Relaxed structures from a DFT study of CH2CH2CH2C adsorbed on Ru(0001)

They can include metastable forms and reference structures, such as a clean host or a free molecule. Learned potentials proposed many of the starting structures, and made any amorphous part.

A slab (C4H6Ru64), relaxed in rev-vdW-DF2 with the first 32 atoms held:
74
Lattice="10.8425 0 0 -5.4212 9.3898 0 0 0 22.5" pbc="T T F"
Ru 0 1.565 6
Ru 2.711 1.565 6
Ru 5.421 1.565 6
Ru 8.132 1.565 6
Ru -1.355 3.912 6
Ru 1.355 3.912 6
Ru 4.066 3.912 6
Ru 6.777 3.912 6
Ru -2.711 6.26 6
Ru 0 6.26 6
Ru 2.711 6.26 6
Ru 5.421 6.26 6
Ru -4.066 8.607 6
Ru -1.355 8.607 6
Ru 1.355 8.607 6
Ru 4.066 8.607 6
Ru 1.355 0.783 8.138
Ru 4.066 0.783 8.138
Ru 6.777 0.783 8.138
Ru 9.487 0.783 8.138
Ru 0 3.13 8.138
Ru 2.711 3.13 8.138
Ru 5.421 3.13 8.138
Ru 8.132 3.13 8.138
Ru -1.355 5.477 8.138
Ru 1.355 5.477 8.138
Ru 4.066 5.477 8.138
Ru 6.777 5.477 8.138
Ru -2.711 7.825 8.138
Ru 0 7.825 8.138
Ru 2.711 7.825 8.138
Ru 5.421 7.825 8.138
Ru 0.011 6.242 10.235
Ru 0.01 1.55 10.273
Ru 2.717 1.565 10.28
Ru 5.424 1.568 10.267
Ru 8.139 1.564 10.275
Ru -1.348 3.915 10.269
Ru 1.359 3.916 10.285
Ru 4.071 3.908 10.27
Ru 6.781 3.909 10.271
Ru -2.693 6.255 10.276
Ru 2.706 6.259 10.275
Ru 5.428 6.258 10.268
Ru -4.069 8.611 10.268
Ru -1.344 8.596 10.27
Ru 1.364 8.597 10.263
Ru 4.08 8.607 10.266
Ru 1.357 0.788 12.332
Ru 6.817 0.796 12.317
Ru 9.488 0.782 12.329
Ru 0.001 3.088 12.332
Ru 2.695 3.161 12.34
Ru 5.429 3.152 12.33
Ru 8.148 3.15 12.338
Ru 4.044 5.48 12.337
Ru 6.791 5.473 12.333
Ru -2.771 7.822 12.324
Ru 2.762 7.846 12.326
Ru 5.418 7.815 12.331
Ru 4.061 0.749 12.369
Ru -1.42 5.444 12.396
Ru 1.407 5.455 12.417
Ru -0.003 7.933 12.399
C -0.02 6.288 13.589
H 4.312 0.455 14.329
C -0.406 8.931 14.28
H 0.542 9.33 14.694
H -2.039 7.646 14.912
C -0.173 6.561 15.066
C -0.991 7.855 15.21
H 0.831 6.704 15.509
H -0.646 5.716 15.595
H -1.013 8.194 16.261

A slab (C4H6Ru64), relaxed in rev-vdW-DF2 with the first 32 atoms held:
74
Lattice="10.8425 0 0 -5.4212 9.3898 0 0 0 22.5" pbc="T T F"
Ru 0 1.565 6
Ru 2.711 1.565 6
Ru 5.421 1.565 6
Ru 8.132 1.565 6
Ru -1.355 3.912 6
Ru 1.355 3.912 6
Ru 4.066 3.912 6
Ru 6.777 3.912 6
Ru -2.711 6.26 6
Ru 0 6.26 6
Ru 2.711 6.26 6
Ru 5.421 6.26 6
Ru -4.066 8.607 6
Ru -1.355 8.607 6
Ru 1.355 8.607 6
Ru 4.066 8.607 6
Ru 1.355 0.783 8.138
Ru 4.066 0.783 8.138
Ru 6.777 0.783 8.138
Ru 9.487 0.783 8.138
Ru 0 3.13 8.138
Ru 2.711 3.13 8.138
Ru 5.421 3.13 8.138
Ru 8.132 3.13 8.138
Ru -1.355 5.477 8.138
Ru 1.355 5.477 8.138
Ru 4.066 5.477 8.138
Ru 6.777 5.477 8.138
Ru -2.711 7.825 8.138
Ru 0 7.825 8.138
Ru 2.711 7.825 8.138
Ru 5.421 7.825 8.138
Ru 4.079 3.904 10.245
Ru 2.727 6.249 10.248
Ru 0.006 1.564 10.274
Ru 2.722 1.565 10.271
Ru 5.424 1.565 10.281
Ru 8.135 1.563 10.266
Ru -1.348 3.91 10.265
Ru 1.366 3.908 10.284
Ru 6.776 3.91 10.272
Ru -2.694 6.258 10.272
Ru -0.006 6.256 10.271
Ru 5.427 6.251 10.263
Ru -4.061 8.601 10.266
Ru -1.347 8.592 10.273
Ru 1.365 8.603 10.275
Ru 4.07 8.605 10.276
Ru 4.069 0.736 12.33
Ru 1.361 0.785 12.333
Ru 6.763 0.806 12.334
Ru 9.492 0.796 12.325
Ru 0.009 3.118 12.332
Ru 8.112 3.132 12.337
Ru -1.367 5.463 12.33
Ru 6.807 5.501 12.325
Ru -2.713 7.82 12.329
Ru -0.016 7.84 12.322
Ru 5.447 7.826 12.325
Ru 2.641 3.063 12.393
Ru 5.486 3.096 12.412
Ru 1.34 5.493 12.358
Ru 4.033 5.545 12.419
Ru 2.73 7.821 12.363
C 4.071 3.875 13.585
C 2.826 6.193 14.128
H 1.752 5.765 14.252
H 2.676 7.303 14.36
C 3.826 4.076 15.062
C 3.617 5.581 15.307
H 2.926 3.508 15.367
H 4.595 6.084 15.361
H 4.664 3.683 15.662
H 3.096 5.751 16.266

A slab (C4H6Ru64), relaxed in rev-vdW-DF2 with the first 32 atoms held:
74
Lattice="10.8425 0 0 -5.4212 9.3898 0 0 0 22.5" pbc="T T F"
Ru 0 1.565 6
Ru 2.711 1.565 6
Ru 5.421 1.565 6
Ru 8.132 1.565 6
Ru -1.355 3.912 6
Ru 1.355 3.912 6
Ru 4.066 3.912 6
Ru 6.777 3.912 6
Ru -2.711 6.26 6
Ru 0 6.26 6
Ru 2.711 6.26 6
Ru 5.421 6.26 6
Ru -4.066 8.607 6
Ru -1.355 8.607 6
Ru 1.355 8.607 6
Ru 4.066 8.607 6
Ru 1.355 0.783 8.138
Ru 4.066 0.783 8.138
Ru 6.777 0.783 8.138
Ru 9.487 0.783 8.138
Ru 0 3.13 8.138
Ru 2.711 3.13 8.138
Ru 5.421 3.13 8.138
Ru 8.132 3.13 8.138
Ru -1.355 5.477 8.138
Ru 1.355 5.477 8.138
Ru 4.066 5.477 8.138
Ru 6.777 5.477 8.138
Ru -2.711 7.825 8.138
Ru 0 7.825 8.138
Ru 2.711 7.825 8.138
Ru 5.421 7.825 8.138
Ru 2.718 6.26 10.245
Ru 0.007 1.559 10.265
Ru 2.716 1.557 10.255
Ru 5.426 1.56 10.263
Ru 8.137 1.562 10.27
Ru -1.351 3.909 10.275
Ru 1.384 3.904 10.288
Ru 4.063 3.906 10.268
Ru 6.784 3.911 10.268
Ru -2.702 6.256 10.262
Ru 0.012 6.267 10.275
Ru 5.421 6.268 10.273
Ru -4.053 8.608 10.274
Ru -1.358 8.608 10.272
Ru 1.369 8.598 10.278
Ru 4.062 8.601 10.277
Ru 1.346 0.768 12.322
Ru 4.083 0.789 12.323
Ru 6.786 0.765 12.34
Ru 9.48 0.764 12.338
Ru -0.008 3.143 12.333
Ru 5.424 3.138 12.328
Ru 8.121 3.126 12.331
Ru -1.341 5.487 12.329
Ru 6.761 5.486 12.331
Ru -2.711 7.809 12.331
Ru -0.04 7.858 12.334
Ru 5.461 7.853 12.333
Ru 2.699 3.113 12.414
Ru 1.265 5.442 12.382
Ru 4.152 5.439 12.376
Ru 2.711 7.901 12.423
C 2.722 6.235 13.547
C 2.318 3.348 14.541
H 1.232 3.416 14.758
H 2.64 2.352 14.891
C 2.596 5.88 15.008
H 4.151 4.372 15.098
C 3.067 4.443 15.301
H 1.542 5.998 15.326
H 3.183 6.601 15.605
H 2.938 4.269 16.388
